Relaxed point defects in Mg2Hg3S5 (I-4m2)

Each is one defect in a periodic cell, named by the atoms that it adds and removes. Nearby atoms may have rearranged, and its site needn't be the most stable one. Unless it was free, the lattice is the bulk crystal's, which may come from another functional.

One S vacancy (Hg27Mg18S44, charge +2), relaxed in r2SCAN+rVV10:
89
Lattice="12.358 0 0 0 12.358 0 6.179 6.179 14.3069" pbc="T T T"
Hg 12.361 4.13 0.011
Hg 12.359 12.347 0.01
S 4.117 2.059 1.522
S 8.238 2.06 1.523
S 12.356 2.058 1.513
S 4.136 6.18 1.488
S 8.218 6.18 1.487
S 12.356 6.184 1.526
S 4.137 10.295 1.486
S 8.218 10.296 1.487
S 12.356 10.293 1.528
Mg 2.045 2.053 2.787
Mg 6.177 2.053 2.808
Mg 10.308 2.056 2.788
Mg 2.09 6.193 2.771
Mg 6.177 6.176 2.8
Mg 10.263 6.195 2.77
Mg 2.092 10.27 2.77
Mg 6.177 10.291 2.8
Mg 10.263 10.274 2.77
S 2.095 4.118 4.113
S 6.177 4.113 4.114
S 10.257 4.122 4.113
S 2.038 8.232 4.131
S 6.178 8.234 4.107
S 10.319 8.235 4.13
S 2.101 12.345 4.11
S 10.256 12.349 4.111
S 6.178 12.353 4.115
Hg 12.354 4.619 5.33
Hg 12.357 11.858 5.322
Hg 4.157 4.216 5.641
Hg 8.193 4.214 5.643
Hg 4.12 8.248 5.582
Hg 8.235 8.246 5.581
Hg 4.16 12.281 5.649
Hg 8.195 12.278 5.647
Hg 12.356 8.244 5.677
S 4.161 6.219 7.149
S 8.21 6.218 7.15
S 4.119 14.425 7.074
S 8.244 14.423 7.074
S 12.366 6.177 7.227
S 4.16 10.267 7.15
S 8.209 10.266 7.15
S 12.365 10.306 7.227
Hg 6.183 14.415 8.627
Hg 6.188 6.178 8.716
Hg 10.221 6.217 8.654
Hg 14.516 6.218 8.658
Hg 6.187 10.29 8.718
Hg 10.22 10.251 8.654
Hg 14.514 10.251 8.658
Hg 9.797 14.412 8.979
Hg 14.919 14.413 8.974
S 6.176 8.235 10.194
S 10.296 8.235 10.187
S 14.414 8.236 10.188
S 10.292 12.312 10.19
S 14.422 12.314 10.189
S 6.179 12.375 10.17
S 6.174 16.455 10.171
S 10.288 16.516 10.19
S 14.418 16.515 10.188
Mg 8.233 8.234 11.501
Mg 12.354 8.235 11.495
Mg 16.477 8.235 11.502
Mg 8.217 12.32 11.53
Mg 16.497 12.322 11.529
Mg 12.357 12.365 11.514
Mg 8.213 16.507 11.531
Mg 12.353 16.461 11.514
Mg 16.492 16.507 11.53
S 8.237 6.194 12.814
S 12.359 6.174 12.779
S 16.478 6.194 12.813
S 8.239 10.275 12.814
S 12.361 10.296 12.779
S 16.481 10.278 12.813
S 8.234 14.414 12.773
S 12.36 14.413 12.787
S 16.485 14.415 12.774
Hg 10.312 6.191 14.303
Hg 14.407 6.192 14.305
Hg 10.313 10.287 14.303
Hg 14.41 10.287 14.304
Hg 6.182 14.419 14.305
Hg 10.289 14.417 14.288
Hg 14.431 14.418 14.29

One S vacancy (Hg27Mg18S44, charge -2), loosely relaxed in r2SCAN+rVV10:
89
Lattice="12.358 0 0 0 12.358 0 6.179 6.179 14.3069" pbc="T T T"
Hg 4.107 8.192 0.019
Hg 12.346 8.225 -0.001
Hg 8.258 8.258 0.042
Hg 8.245 12.351 0.005
S 4.103 2.072 1.521
S 8.271 2.053 1.531
S 12.358 2.068 1.469
S 8.211 6.175 1.535
S 12.339 6.166 1.518
S 4.162 10.282 1.513
S 12.373 10.295 1.51
S 4.037 6.145 1.578
S 8.324 10.323 1.577
Mg 6.184 2.06 2.823
Mg 6.136 6.18 2.843
Mg 2.086 10.27 2.819
Mg 6.224 10.287 2.841
Mg 10.341 2.047 2.882
Mg 2.03 2.08 2.868
Mg 1.974 6.066 2.949
Mg 10.284 6.175 2.852
Mg 10.386 10.389 2.946
S 6.101 4.12 4.131
S 10.283 4.124 4.126
S 2.052 8.206 4.124
S 10.299 8.255 4.13
S 2.111 12.336 4.067
S 6.271 12.354 4.123
S 6.178 8.235 4.158
S 14.12 4.039 4.321
S 10.591 12.424 4.31
Hg 3.959 4.079 5.588
Hg 8.207 4.062 5.611
Hg 4.157 12.433 5.596
Hg 8.4 12.413 5.596
Hg 4.088 8.243 5.696
Hg 8.259 8.24 5.703
Hg 12.353 8.228 5.699
Hg 12.74 12.748 6.104
Hg 11.98 3.677 6.204
S 4.095 10.334 7.142
S 12.353 10.292 7.141
S 4.119 14.431 7.149
S 4.091 6.15 7.151
S 8.276 6.152 7.158
S 12.372 6.174 7.151
S 8.279 10.335 7.151
S 8.231 14.411 7.16
Hg 13.987 14.029 8.096
Hg 10.682 14.807 8.194
Hg 6.184 6.145 8.605
Hg 6.183 10.316 8.596
Hg 6.169 14.412 8.607
Hg 14.377 6.016 8.714
Hg 10.374 6.217 8.702
Hg 14.362 10.262 8.688
Hg 10.358 10.459 8.708
S 10.366 12.651 9.992
S 14.34 16.177 9.981
S 6.18 8.236 10.142
S 14.422 8.159 10.17
S 10.298 8.328 10.177
S 14.425 12.34 10.175
S 6.199 12.357 10.171
S 6.148 16.469 10.178
S 10.277 16.528 10.233
Mg 16.477 12.344 11.449
Mg 8.332 12.446 11.356
Mg 12.347 12.401 11.418
Mg 12.381 16.445 11.432
Mg 16.367 16.392 11.355
Mg 12.362 8.243 11.478
Mg 16.484 8.195 11.457
Mg 8.232 8.283 11.46
Mg 8.212 16.503 11.482
S 16.446 6.098 12.724
S 8.266 10.383 12.724
S 8.223 6.221 12.788
S 12.373 6.16 12.779
S 12.354 10.33 12.77
S 16.476 10.27 12.764
S 8.235 14.433 12.792
S 12.367 14.416 12.832
S 16.467 14.398 12.785
Hg 6.201 10.316 14.257
Hg 10.296 10.303 14.297
Hg 14.424 10.301 14.304
Hg 10.291 18.527 14.303
Hg 18.493 18.524 14.283

One S vacancy (Hg27Mg18S44, charge -1, atomic moments summing to 0.7 μB), relaxed in r2SCAN+rVV10:
89
Lattice="12.358 0 0 0 12.358 0 6.179 6.179 14.3069" pbc="T T T"
Hg 4.101 8.21 0.044
Hg 12.351 8.231 -0.001
Hg 8.25 12.348 0.003
Hg 8.267 8.246 0.063
S 4.099 2.066 1.52
S 8.273 2.057 1.529
S 12.358 2.068 1.451
S 12.339 6.163 1.517
S 4.132 10.3 1.548
S 12.373 10.305 1.512
S 4.043 6.146 1.584
S 8.239 6.16 1.567
S 8.316 10.324 1.583
Mg 6.183 2.059 2.813
Mg 6.144 6.174 2.842
Mg 6.214 10.292 2.841
Mg 2.025 2.073 2.855
Mg 10.344 2.052 2.869
Mg 1.975 6.086 2.94
Mg 10.313 6.147 2.892
Mg 2.057 10.301 2.863
Mg 10.382 10.374 2.937
S 6.108 4.11 4.141
S 2.047 8.215 4.142
S 10.308 8.248 4.146
S 6.255 12.361 4.135
S 10.34 4.086 4.209
S 6.179 8.234 4.15
S 2.057 12.372 4.152
S 14.157 4.038 4.314
S 10.552 12.426 4.304
Hg 3.988 4.077 5.609
Hg 8.195 4.098 5.609
Hg 4.167 12.4 5.607
Hg 8.366 12.41 5.613
Hg 4.102 8.234 5.683
Hg 8.249 8.25 5.685
Hg 12.357 8.225 5.706
Hg 12.611 12.774 6.081
Hg 12.131 3.629 6.16
S 12.351 6.111 7.131
S 4.112 10.318 7.144
S 12.377 10.341 7.13
S 4.091 6.149 7.151
S 8.259 6.169 7.155
S 8.278 10.334 7.15
S 4.055 14.408 7.168
S 8.281 14.434 7.168
Hg 13.935 14.187 8.143
Hg 10.709 14.673 8.222
Hg 6.176 6.161 8.618
Hg 6.192 10.306 8.614
Hg 6.166 14.416 8.596
Hg 14.376 6.046 8.692
Hg 10.342 6.228 8.69
Hg 14.399 10.251 8.689
Hg 10.354 10.425 8.688
S 10.368 12.612 9.996
S 14.339 16.215 9.988
S 14.388 12.396 10.091
S 10.314 16.477 10.15
S 6.18 8.237 10.151
S 14.412 8.167 10.161
S 10.306 8.314 10.165
S 6.192 12.366 10.154
S 6.157 16.464 10.16
Mg 8.317 12.442 11.364
Mg 12.352 12.402 11.431
Mg 16.449 12.371 11.408
Mg 12.374 16.44 11.447
Mg 16.386 16.393 11.363
Mg 8.243 16.475 11.438
Mg 12.361 8.241 11.488
Mg 16.478 8.203 11.458
Mg 8.238 8.274 11.46
S 16.446 6.103 12.719
S 16.461 10.297 12.734
S 8.268 10.375 12.718
S 8.242 6.192 12.753
S 12.367 6.156 12.781
S 12.359 10.331 12.772
S 8.245 14.433 12.79
S 12.367 14.414 12.85
S 16.463 14.397 12.785
Hg 6.189 10.326 14.237
Hg 18.511 6.16 14.257
Hg 10.293 10.308 14.299
Hg 14.434 10.312 14.304
Hg 10.283 18.519 14.304

One Hg vacancy (Hg26Mg18S45, charge -2), relaxed in r2SCAN+rVV10:
89
Lattice="12.358 0 0 0 12.358 0 6.179 6.179 14.3069" pbc="T T T"
Hg 4.121 4.106 0.012
Hg 8.242 4.106 0.012
Hg 12.36 4.107 0.009
Hg 4.121 8.255 0.012
Hg 8.242 8.251 0.011
Hg 12.36 8.255 0.01
Hg 4.116 12.361 0.023
Hg 8.246 12.36 0.026
Hg 12.357 12.361 0.034
S 4.106 2.058 1.546
S 8.246 2.059 1.545
S 12.356 2.069 1.52
S 4.115 6.18 1.523
S 8.236 6.178 1.524
S 12.354 6.18 1.511
S 4.108 10.302 1.544
S 8.243 10.299 1.542
S 12.355 10.292 1.52
Mg 2.049 6.176 2.849
Mg 6.174 6.175 2.846
Mg 10.301 6.173 2.849
Mg 2.04 1.988 2.903
Mg 6.176 2.032 2.861
Mg 10.312 1.989 2.902
Mg 6.175 10.32 2.861
Mg 2.041 10.367 2.899
Mg 10.308 10.364 2.897
S 2.038 4.115 4.136
S 6.176 4.114 4.145
S 10.321 4.114 4.138
S 2.041 8.241 4.133
S 6.178 8.238 4.145
S 10.313 8.239 4.132
S 1.848 12.355 4.214
S 6.187 12.355 4.197
S 10.507 12.354 4.207
Hg 3.94 12.355 5.494
Hg 8.434 12.366 5.518
Hg 4.089 4.063 5.667
Hg 8.269 4.073 5.659
Hg 4.09 8.291 5.666
Hg 8.265 8.301 5.667
Hg 12.356 8.433 5.749
Hg 12.363 3.959 5.777
S 12.355 10.575 6.99
S 12.356 14.151 6.984
S 4.116 6.178 7.139
S 8.246 6.182 7.138
S 12.362 6.196 7.086
S 4.108 10.337 7.163
S 8.267 10.338 7.17
S 4.097 14.375 7.164
S 8.253 14.387 7.167
Hg 14.271 10.314 8.547
Hg 6.183 6.175 8.637
Hg 10.338 6.173 8.631
Hg 14.388 6.19 8.638
Hg 6.187 10.313 8.608
Hg 10.465 10.291 8.572
Hg 6.171 14.398 8.608
Hg 10.45 14.413 8.554
Hg 14.259 14.42 8.557
S 6.177 8.243 10.169
S 10.3 8.248 10.16
S 14.414 8.265 10.153
S 6.178 12.355 10.186
S 10.296 12.358 10.163
S 14.417 12.361 10.163
S 6.177 16.469 10.169
S 10.3 16.46 10.156
S 14.415 16.465 10.154
Mg 8.241 8.238 11.468
Mg 12.36 8.237 11.468
Mg 16.469 8.241 11.465
Mg 8.252 12.357 11.461
Mg 12.357 12.358 11.452
Mg 16.461 12.356 11.461
Mg 8.243 16.474 11.466
Mg 12.358 16.479 11.466
Mg 16.471 16.475 11.467
S 8.238 6.177 12.787
S 12.359 6.178 12.795
S 16.476 6.179 12.786
S 8.242 10.298 12.787
S 12.359 10.298 12.791
S 16.476 10.298 12.788
S 8.242 14.416 12.788
S 12.359 14.418 12.79
S 16.476 14.415 12.787

One Hg vacancy (Hg26Mg18S45, charge -1, atomic moments summing to 0.7 μB), relaxed in r2SCAN+rVV10:
89
Lattice="12.358 0 0 0 12.358 0 6.179 6.179 14.3069" pbc="T T T"
Hg 4.113 0.004 0.013
Hg 12.356 0.004 0.011
Hg 0.001 4.112 0.004
Hg 4.117 4.105 0.02
Hg 8.243 4.105 0.021
Hg 0.001 8.248 0.004
Hg 8.244 8.25 0.017
Hg 4.119 8.254 0.019
Hg 8.245 12.36 0.016
S 8.247 2.05 1.55
S 12.353 2.064 1.513
S 4.115 6.179 1.528
S 8.235 6.178 1.529
S 12.355 6.179 1.513
S 4.104 10.309 1.547
S 8.245 10.304 1.544
S 12.353 10.295 1.509
S 4.1 2.05 1.552
Mg 2.049 6.176 2.845
Mg 6.174 6.175 2.847
Mg 10.302 6.173 2.845
Mg 2.028 2.004 2.894
Mg 6.174 2.044 2.854
Mg 10.318 2.001 2.891
Mg 6.175 10.31 2.853
Mg 10.315 10.348 2.882
Mg 2.032 10.351 2.885
S 2.038 4.117 4.143
S 10.318 4.113 4.141
S 2.042 8.239 4.139
S 10.312 8.237 4.136
S 6.175 4.114 4.151
S 6.178 8.239 4.15
S 10.484 12.349 4.207
S 1.872 12.352 4.216
S 6.182 12.356 4.198
Hg 3.959 12.366 5.525
Hg 8.409 12.372 5.535
Hg 4.09 4.076 5.664
Hg 8.264 4.084 5.657
Hg 4.093 8.287 5.662
Hg 8.261 8.292 5.663
Hg 12.353 8.409 5.731
Hg 12.357 3.986 5.757
S 12.362 10.556 6.991
S 12.358 14.17 6.973
S 4.12 6.182 7.141
S 8.248 6.185 7.14
S 12.366 6.197 7.1
S 4.108 10.339 7.162
S 8.27 10.34 7.164
S 4.099 14.384 7.164
S 8.26 14.391 7.164
Hg 6.186 6.174 8.641
Hg 10.332 6.171 8.637
Hg 14.4 6.182 8.642
Hg 6.191 10.312 8.62
Hg 10.46 10.298 8.583
Hg 14.278 10.31 8.569
Hg 6.18 14.395 8.616
Hg 10.459 14.403 8.565
Hg 14.256 14.412 8.563
S 14.414 8.262 10.149
S 10.304 16.455 10.148
S 14.415 16.458 10.146
S 6.18 8.245 10.162
S 10.304 8.252 10.152
S 6.177 12.356 10.182
S 10.298 12.358 10.163
S 14.411 12.361 10.161
S 6.18 16.466 10.161
Mg 8.243 8.243 11.466
Mg 12.36 8.239 11.473
Mg 16.474 8.245 11.465
Mg 8.25 12.358 11.47
Mg 12.356 12.356 11.471
Mg 16.462 12.357 11.467
Mg 8.244 16.471 11.463
Mg 12.36 16.477 11.469
Mg 16.474 16.472 11.463
S 8.241 6.177 12.776
S 12.358 6.178 12.79
S 16.472 6.179 12.775
S 8.243 10.297 12.789
S 12.357 10.294 12.801
S 16.471 10.298 12.788
S 8.244 14.418 12.789
S 12.358 14.42 12.797
S 16.472 14.417 12.787

One interstitial S atom (Hg27Mg18S46, charge -2), loosely relaxed in r2SCAN+rVV10:
91
Lattice="12.358 0 0 0 12.358 0 6.179 6.179 14.3069" pbc="T T T"
Hg 8.235 4.126 0
Hg 4.109 8.312 0.074
Hg 12.375 8.309 0.067
Hg 4.113 12.285 0.075
Hg 12.372 12.292 0.068
S 4.045 2.122 1.387
S 12.43 2.126 1.382
S 4.048 6.121 1.395
S 12.421 6.121 1.393
S 8.248 10.275 1.387
S 8.233 2.062 1.464
S 8.23 6.192 1.453
S 4.196 10.295 1.618
S 12.307 10.296 1.607
Mg 6.102 2.135 2.681
Mg 10.37 2.141 2.671
Mg 6.11 6.116 2.685
Mg 10.355 6.111 2.675
Mg 2.057 2.033 2.804
Mg 2.055 6.189 2.805
Mg 2.069 10.292 2.844
Mg 6.336 10.301 3.027
Mg 10.173 10.304 3.012
S 6.014 8.04 4.028
S 10.467 8.038 4.008
S 5.984 12.563 4.006
S 10.505 12.569 3.988
S 2.056 4.112 4.097
S 6.134 4.123 4.073
S 10.337 4.124 4.07
S 2.063 8.23 4.138
S 2.068 12.352 4.139
S 8.265 10.331 4.574
Hg 8.236 4.13 5.473
Hg 4.104 4.127 5.63
Hg 12.363 4.127 5.631
Hg 4.159 8.302 5.631
Hg 12.312 8.291 5.617
Hg 4.161 12.304 5.642
Hg 12.324 12.324 5.626
Hg 8.236 12.392 5.834
Hg 8.23 8.254 5.851
S 8.247 6.138 7.107
S 4.087 6.179 7.143
S 12.395 6.18 7.143
S 4.086 14.427 7.142
S 12.401 14.429 7.145
S 8.247 14.47 7.113
S 4.173 10.298 7.221
S 12.33 10.3 7.197
S 8.194 10.282 7.768
Hg 6.16 6.167 8.59
Hg 10.336 6.178 8.608
Hg 14.427 10.284 8.611
Hg 6.151 14.427 8.596
Hg 10.345 14.418 8.611
Hg 14.422 6.148 8.682
Hg 14.427 14.439 8.69
Hg 10.365 10.29 8.87
Hg 6.095 10.286 8.996
S 6.195 16.477 10.145
S 10.281 16.477 10.144
S 10.352 8.123 10.244
S 14.41 8.228 10.172
S 14.41 12.353 10.165
S 10.349 12.462 10.233
S 14.416 16.475 10.23
S 6.108 8.086 10.268
S 6.111 12.493 10.256
Mg 8.237 8.146 11.434
Mg 8.238 12.442 11.427
Mg 12.39 8.194 11.517
Mg 16.421 8.189 11.528
Mg 12.388 12.378 11.504
Mg 16.425 12.382 11.515
Mg 8.238 16.474 11.477
Mg 12.322 16.473 11.486
Mg 16.509 16.474 11.484
S 8.239 10.297 12.563
S 12.376 10.291 12.743
S 16.455 10.29 12.745
S 8.245 6.14 12.816
S 16.502 6.148 12.811
S 12.33 6.153 12.806
S 8.244 14.446 12.811
S 12.312 14.422 12.784
S 16.518 14.427 12.79
Hg 6.253 10.307 14.13
Hg 10.227 10.303 14.133
Hg 14.414 14.461 14.218
Hg 14.415 18.495 14.281

One interstitial S atom (Hg27Mg18S46, charge -1, atomic moments summing to 0.7 μB), relaxed in r2SCAN+rVV10:
91
Lattice="12.358 0 0 0 12.358 0 6.179 6.179 14.3069" pbc="T T T"
Hg 12.36 8.297 0.047
Hg 12.357 12.303 0.047
Hg 4.124 8.303 0.059
Hg 4.129 12.293 0.059
S 8.253 10.276 1.313
S 4.068 2.095 1.434
S 12.405 2.098 1.43
S 4.072 6.146 1.44
S 12.399 6.146 1.436
S 8.229 6.193 1.45
S 8.23 2.057 1.461
S 4.198 10.296 1.615
S 12.317 10.297 1.598
Mg 6.131 2.128 2.716
Mg 10.335 2.139 2.702
Mg 6.14 6.121 2.717
Mg 10.325 6.114 2.704
Mg 2.057 2.04 2.812
Mg 2.056 6.186 2.812
Mg 2.073 10.293 2.835
Mg 6.338 10.299 2.95
Mg 10.188 10.302 2.925
S 10.436 12.547 4.047
S 2.055 4.114 4.104
S 6.142 4.124 4.094
S 10.327 4.125 4.092
S 6.07 8.068 4.081
S 10.41 8.061 4.059
S 2.063 8.235 4.14
S 2.068 12.35 4.142
S 6.052 12.536 4.069
S 8.282 10.324 4.474
Hg 8.235 4.133 5.506
Hg 4.098 4.127 5.636
Hg 12.368 4.127 5.637
Hg 4.139 8.294 5.646
Hg 12.332 8.279 5.629
Hg 12.344 12.334 5.639
Hg 4.14 12.311 5.659
Hg 8.233 8.229 5.801
Hg 8.237 12.41 5.787
S 4.089 6.18 7.144
S 8.246 6.152 7.128
S 12.392 6.181 7.145
S 4.09 14.426 7.145
S 12.395 14.428 7.147
S 8.249 14.463 7.129
S 4.176 10.297 7.218
S 12.319 10.3 7.188
S 8.196 10.3 7.601
Hg 6.148 6.163 8.608
Hg 10.345 6.174 8.624
Hg 14.421 10.287 8.609
Hg 6.148 14.426 8.612
Hg 10.35 14.416 8.629
Hg 14.423 6.158 8.688
Hg 14.427 14.428 8.692
Hg 10.332 10.287 8.837
Hg 6.139 10.284 8.955
S 6.196 16.475 10.147
S 10.276 16.476 10.145
S 10.32 8.152 10.226
S 14.408 8.238 10.169
S 14.408 12.345 10.164
S 10.319 12.431 10.217
S 6.139 12.463 10.242
S 14.415 16.474 10.214
S 6.136 8.117 10.252
Mg 8.236 8.164 11.478
Mg 12.372 8.214 11.496
Mg 16.435 8.209 11.508
Mg 8.237 12.424 11.472
Mg 12.37 12.361 11.486
Mg 16.439 12.365 11.496
Mg 8.237 16.475 11.482
Mg 12.325 16.474 11.473
Mg 16.503 16.474 11.474
S 8.239 10.296 12.646
S 8.246 6.14 12.828
S 12.32 6.165 12.776
S 16.51 6.16 12.783
S 12.36 10.291 12.754
S 16.466 10.291 12.758
S 8.246 14.448 12.822
S 12.304 14.413 12.759
S 16.525 14.417 12.765
Hg 14.413 6.166 14.234
Hg 6.228 10.304 14.195
Hg 10.251 10.302 14.202
Hg 14.412 14.428 14.176
Hg 14.411 10.304 14.291

One interstitial Mg atom (Hg27Mg19S45, charge +2), relaxed in r2SCAN+rVV10:
91
Lattice="12.358 0 0 0 12.358 0 6.179 6.179 14.3069" pbc="T T T"
Hg 8.278 4.121 0.04
Hg 12.301 4.121 0.034
S 8.2 10.298 1.432
S 12.366 10.297 1.436
S 8.259 2.039 1.532
S 12.316 2.04 1.533
S 4.115 2.072 1.477
S 4.116 6.168 1.478
S 8.261 6.2 1.533
S 12.317 6.197 1.534
S 4.109 10.299 1.47
Mg 10.281 10.292 2.614
Mg 2.047 10.291 2.739
Mg 6.167 10.291 2.746
Mg 2.056 2.078 2.759
Mg 6.168 2.076 2.769
Mg 2.057 6.15 2.759
Mg 6.17 6.152 2.768
Mg 10.287 2.003 2.867
Mg 10.287 6.231 2.87
S 2.081 8.233 4.049
S 2.078 12.351 4.047
S 2.063 4.114 4.101
S 6.178 4.114 4.106
S 10.292 4.116 4.109
S 6.123 8.235 4.058
S 6.12 12.349 4.057
S 10.266 8.373 4.224
S 10.265 12.219 4.219
Hg 4.115 4.129 5.594
Hg 8.227 4.126 5.584
Hg 12.36 4.129 5.572
Hg 4.086 8.176 5.615
Hg 4.082 12.441 5.613
Hg 7.935 8.087 5.727
Hg 12.561 8.097 5.664
Hg 7.934 12.525 5.719
Hg 12.555 12.511 5.658
Mg 10.263 10.3 5.754
S 4.098 10.305 7.049
S 4.143 6.167 7.133
S 8.267 10.302 7.13
S 12.281 10.302 7.115
S 4.142 14.441 7.133
S 8.264 6.122 7.187
S 12.38 6.13 7.167
S 8.267 14.479 7.187
S 12.378 14.474 7.163
Hg 6.178 6.133 8.673
Hg 14.477 6.138 8.662
Hg 10.347 6.153 8.675
Hg 14.57 10.291 8.731
Hg 10.351 14.431 8.678
Hg 14.474 14.445 8.66
Hg 6.18 14.453 8.67
Hg 5.949 10.294 8.758
Hg 10.276 10.291 8.917
S 6.172 8.222 10.144
S 14.399 8.223 10.137
S 6.17 12.368 10.145
S 14.397 12.364 10.135
S 10.286 8.181 10.212
S 10.284 12.404 10.212
S 6.169 16.473 10.191
S 10.293 16.473 10.177
S 14.415 16.471 10.176
Mg 8.207 8.242 11.505
Mg 12.368 8.243 11.5
Mg 16.462 8.23 11.473
Mg 8.205 12.344 11.505
Mg 12.366 12.343 11.5
Mg 16.459 12.359 11.472
Mg 8.235 16.472 11.488
Mg 12.355 16.473 11.481
Mg 16.466 16.472 11.493
S 8.239 6.177 12.771
S 12.352 6.177 12.765
S 16.474 6.182 12.769
S 8.191 10.293 12.803
S 12.394 10.293 12.8
S 16.467 10.295 12.764
S 8.24 14.409 12.771
S 12.349 14.41 12.764
S 16.473 14.406 12.771
Hg 10.294 10.301 14.246
Hg 6.184 6.21 14.261
Hg 10.302 6.194 14.281
Hg 14.409 6.214 14.257
Hg 6.185 14.385 14.261
Hg 10.301 14.408 14.284
Hg 14.405 14.385 14.256

One interstitial Hg atom (Hg28Mg18S45, charge +2), relaxed in r2SCAN+rVV10:
91
Lattice="12.358 0 0 0 12.358 0 6.179 6.179 14.3069" pbc="T T T"
Hg 8.242 8.233 0.022
S 4.043 6.158 1.411
S 12.423 6.162 1.415
S 4.041 10.345 1.398
S 12.429 10.343 1.402
S 4.107 2.07 1.46
S 8.236 2.069 1.529
S 12.365 2.07 1.461
S 8.237 10.318 1.545
S 8.235 6.172 1.557
Mg 6.066 6.127 2.686
Mg 10.4 6.13 2.691
Mg 6.065 10.381 2.668
Mg 10.406 10.376 2.674
Mg 2.057 2.065 2.758
Mg 6.143 2.073 2.769
Mg 10.327 2.074 2.768
Mg 2.056 6.181 2.794
Mg 2.057 10.307 2.786
S 5.89 8.259 3.959
S 10.576 8.259 3.973
S 2.057 4.118 4.079
S 6.119 4.136 4.083
S 10.353 4.136 4.084
S 2.057 8.246 4.121
Hg 8.231 8.276 4.114
S 2.058 12.369 4.076
S 6.121 12.363 4.078
S 10.353 12.363 4.077
Hg 8.234 4.01 5.407
Hg 8.236 12.481 5.402
Hg 4.068 4.083 5.611
Hg 12.402 4.081 5.612
Hg 4.07 12.43 5.602
Hg 12.4 12.436 5.599
Hg 3.921 8.266 5.865
Hg 12.558 8.267 5.874
S 4.128 6.135 7.14
S 12.369 6.133 7.143
Hg 8.244 8.217 7.088
S 4.123 10.384 7.147
S 12.369 10.39 7.147
S 4.105 14.431 7.144
S 8.247 14.415 7.077
S 12.386 14.431 7.148
S 8.248 5.886 7.315
S 8.247 10.555 7.279
Hg 6.196 14.42 8.575
Hg 10.303 14.418 8.581
Hg 14.434 6.155 8.687
Hg 14.429 10.332 8.695
Hg 14.431 14.419 8.688
Hg 6.04 6.074 8.803
Hg 10.466 6.074 8.806
Hg 6.058 10.409 8.785
Hg 10.444 10.406 8.788
S 6.159 8.246 10.122
S 10.318 8.246 10.125
S 14.417 8.245 10.135
S 10.316 12.448 10.21
S 14.413 12.376 10.183
S 6.152 12.451 10.208
S 6.15 16.385 10.214
S 10.323 16.386 10.217
S 14.416 16.472 10.178
Mg 8.236 8.248 11.411
Mg 12.373 8.247 11.472
Mg 16.462 8.247 11.469
Mg 8.233 12.374 11.466
Mg 12.374 12.383 11.513
Mg 16.453 12.383 11.511
Mg 8.235 16.467 11.467
Mg 12.382 16.457 11.516
Mg 16.449 16.457 11.516
S 8.238 6.2 12.688
S 8.237 10.29 12.698
S 8.24 14.42 12.749
S 12.375 6.185 12.767
S 16.466 6.186 12.765
S 12.371 10.304 12.772
S 16.467 10.303 12.77
S 12.382 14.42 12.829
S 16.457 14.419 12.827
Hg 6.209 6.236 14.212
Hg 10.273 6.236 14.207
Hg 6.207 10.274 14.225
Hg 10.271 10.271 14.22
Hg 14.423 6.222 14.285
Hg 14.422 10.276 14.285
Hg 6.207 14.428 14.258
Hg 10.277 14.428 14.26

S in place of one Mg atom (Hg27Mg17S46, charge +2), loosely relaxed in r2SCAN+rVV10:
90
Lattice="12.358 0 0 0 12.358 0 6.179 6.179 14.3069" pbc="T T T"
Hg 4.109 0.018 0.011
Hg 8.256 0.016 0.015
Hg 12.36 0.018 0.037
Hg 4.176 4.032 0.028
Hg 8.193 4.033 0.033
Hg 4.019 8.184 0.081
Hg 8.336 8.181 0.077
S 12.355 2.1 1.503
S 4.135 6.13 1.517
S 8.217 6.131 1.519
S 12.355 6.19 1.529
S 4.139 10.271 1.491
S 8.212 10.268 1.49
S 12.355 10.282 1.501
S 4.109 2.009 1.575
S 8.241 2.008 1.577
Mg 2.037 2.063 2.824
Mg 10.314 2.063 2.824
Mg 2.073 6.171 2.823
Mg 10.28 6.171 2.824
Mg 2.068 10.269 2.79
Mg 6.175 10.266 2.829
Mg 10.284 10.268 2.787
Mg 6.174 2.023 2.852
Mg 6.175 6.17 2.856
S 2.092 4.118 4.141
S 6.177 4.095 4.144
S 10.263 4.118 4.141
S 2.095 8.236 4.138
S 10.262 8.237 4.139
S 2.08 12.334 4.1
S 10.272 12.333 4.098
S 6.181 8.233 4.167
S 6.175 12.316 4.154
Hg 12.355 4.246 5.548
Hg 12.353 12.37 5.503
Hg 12.357 8.215 5.553
Hg 4.103 12.376 5.62
Hg 8.244 12.38 5.615
Hg 4.142 4.126 5.663
Hg 8.209 4.134 5.663
Hg 4.135 8.291 5.678
Hg 8.224 8.299 5.684
S 12.364 14.441 7.02
S 12.364 10.338 7.086
S 4.134 6.197 7.15
S 8.235 6.201 7.153
S 12.367 6.218 7.166
S 4.147 10.36 7.218
S 8.229 10.368 7.221
S 4.174 14.393 7.182
S 8.194 14.398 7.179
Hg 10.333 14.737 8.419
Hg 14.398 14.734 8.421
Hg 10.351 9.981 8.493
Hg 14.387 9.974 8.481
Hg 10.287 6.213 8.628
Hg 14.452 6.212 8.633
Hg 6.187 6.186 8.656
Hg 6.191 10.297 8.773
Hg 6.19 14.408 8.775
S 6.174 8.22 10.202
S 10.286 8.221 10.228
S 14.42 8.223 10.226
S 10.7 12.505 10.209
S 14.007 12.505 10.21
S 6.174 16.504 10.188
S 10.269 16.507 10.168
S 14.438 16.506 10.168
S 6.177 12.358 10.276
Mg 12.353 16.506 11.387
Mg 12.353 8.084 11.52
Mg 8.21 8.25 11.528
Mg 16.495 8.249 11.528
Mg 8.32 12.359 11.537
Mg 16.391 12.358 11.535
S 12.354 12.528 11.461
Mg 8.217 16.512 11.499
Mg 16.489 16.51 11.499
S 12.357 14.452 12.727
S 12.36 6.06 12.834
S 8.236 6.189 12.812
S 16.481 6.188 12.811
S 8.28 10.316 12.805
S 16.439 10.316 12.804
S 8.256 14.43 12.764
S 16.459 14.428 12.764
S 12.363 10.02 12.881
Hg 6.181 10.344 14.275
Hg 6.18 14.399 14.298
